Relaxed point defects in V3B2 (P4/mbm)

Each is one defect in a periodic cell, named by the atoms that it adds and removes. Nearby atoms may have rearranged, and its site needn't be the most stable one. Unless it was free, the lattice is the bulk crystal's, which may come from another functional.

One interstitial Be atom (B32BeV48), relaxed in r2SCAN with the lattice free:
81
Lattice="-5.692 -5.7391 -6.027 -5.7293 5.7794 -6.0298 5.6952 5.742 -6.0328" pbc="T T T"
V -2.868 2.891 -15.052
B -6.369 3.533 -15.058
B -3.517 5.126 -15.055
V -6.75 1.855 -13.558
V -4.719 3.916 -13.557
V -1.882 4.771 -13.557
V -3.91 6.803 -13.559
B -2.215 0.651 -12.062
B -5.099 2.254 -12.06
V -2.877 2.891 -12.063
B -6.368 3.535 -12.057
B -3.523 5.133 -12.057
B -2.267 6.412 -12.05
B -7.937 0.631 -12.034
B -0.714 3.595 -12.031
V -0.044 5.819 -12.014
B -0.669 9.266 -12.048
V -0.043 11.46 -12.039
V -3.881 1.047 -10.562
V -4.722 3.906 -10.563
V -1.869 4.74 -10.551
V -7.548 -1.015 -10.534
V -1.835 -1.016 -10.546
V -9.568 1.007 -10.513
V -6.744 1.872 -10.548
V -1.06 1.864 -10.535
V 1.002 3.966 -10.516
V -3.903 6.781 -10.55
V -1.051 7.611 -10.541
V 0.973 9.641 -10.526
B -6.376 -2.179 -9.055
B -3.492 -0.588 -9.052
V -5.74 0.077 -9.073
B 0.627 2.243 -9.068
B -3.498 5.053 -9.1
B -2.244 6.372 -9.052
V -2.86 -2.861 -9.022
V -0.008 -0.002 -9.032
B -7.955 0.666 -9.031
B -2.228 0.656 -9.041
B -5.093 2.264 -9.047
V -2.863 2.876 -9.047
V 2.841 2.872 -9.05
B -6.361 3.533 -9.04
B -0.642 3.514 -9.04
B 2.214 5.124 -9.029
V -5.729 5.747 -9.043
V -0.02 5.755 -9.031
B 0.595 7.995 -9.027
B -4.295 -3.287 -7.556
V -6.705 -3.862 -7.538
V -4.809 -1.507 -7.531
V -1.844 -1 -7.529
V -3.868 1.088 -7.527
V -6.749 1.888 -7.527
V -1.017 1.859 -7.529
V -4.714 3.873 -7.528
V 1.007 3.893 -7.529
V -1.837 4.692 -7.527
V 3.862 4.713 -7.53
V -3.805 6.46 -7.53
V 1.814 6.779 -7.529
V -2.845 -2.857 -6.058
Be -5.063 -3.498 -5.963
B -3.492 -0.59 -6.004
V -0.007 -0.001 -6.025
B -2.222 0.659 -6.011
B 0.628 2.241 -6.02
B -5.09 2.261 -6.008
V -2.859 2.874 -6.007
V 2.839 2.87 -6.018
B -0.638 3.508 -6.017
B -3.498 5.051 -5.957
B 2.208 5.118 -6.03
V -0.021 5.752 -6.029
V -1.831 -1.011 -4.511
V -3.871 1.055 -4.495
V -1.014 1.863 -4.501
V 1.002 3.925 -4.524
B -2.217 0.651 -2.994
B 0.622 2.27 -3.023
